Relaxed point defects in PBSe4 (I-4)

Each is one defect in a periodic cell, named by the atoms that it adds and removes. Nearby atoms may have rearranged, and its site needn't be the most stable one. Unless it was free, the lattice is the bulk crystal's, which may come from another functional.

Be in place of one B atom (B7BeP8Se32, atomic moments summing to 0.7 μB), loosely relaxed in r2SCAN+rVV10:
48
Lattice="-11.2561 0 0 0 -11.2561 0 -5.628 -5.628 8.5391" pbc="T T T"
P -0.076 -5.605 -0.001
P -11.205 -0.012 0
Se -9.942 -9.882 1.104
Se -4.412 -9.765 1.11
Se -6.856 -7.143 1.077
Se -1.317 -7.056 1.057
Se -10.065 -4.151 1.15
Se -4.417 -4.143 1.127
Se -6.861 -1.506 1.107
Se -1.21 -1.517 1.101
B -5.633 -8.431 2.125
B -5.637 -2.803 2.134
Be -11.266 -8.43 2.169
B -11.263 -2.805 2.156
Se -4.304 -12.835 3.125
Se -6.938 -9.64 3.147
Se -4.3 -7.228 3.127
Se -6.939 -4.035 3.145
Se -9.942 -12.833 3.16
Se -12.671 -9.764 3.205
Se -9.799 -7.108 3.164
Se -12.56 -4.03 3.184
P -8.442 -14.052 4.28
P -2.844 -14.071 4.286
P -2.839 -8.501 4.273
P -8.41 -8.364 4.287
Se -9.654 -9.91 5.347
Se -7.22 -12.558 5.41
Se -4.108 -9.945 5.441
Se -12.847 -6.983 5.363
Se -9.634 -4.324 5.406
Se -4.053 -4.35 5.378
Se -12.895 -12.595 5.452
Se -7.154 -6.943 5.479
B -14.132 -11.249 6.438
B -8.453 -11.206 6.396
B -14.066 -5.66 6.381
B -8.396 -5.609 6.439
Se -7.11 -9.964 7.344
Se -12.743 -15.674 7.366
Se -9.77 -12.454 7.373
Se -12.778 -10.008 7.394
Se -15.367 -6.898 7.363
Se -9.73 -6.848 7.416
Se -7.092 -15.639 7.456
Se -15.422 -12.483 7.452
P -11.279 -11.24 8.508
P -11.263 -5.631 8.523
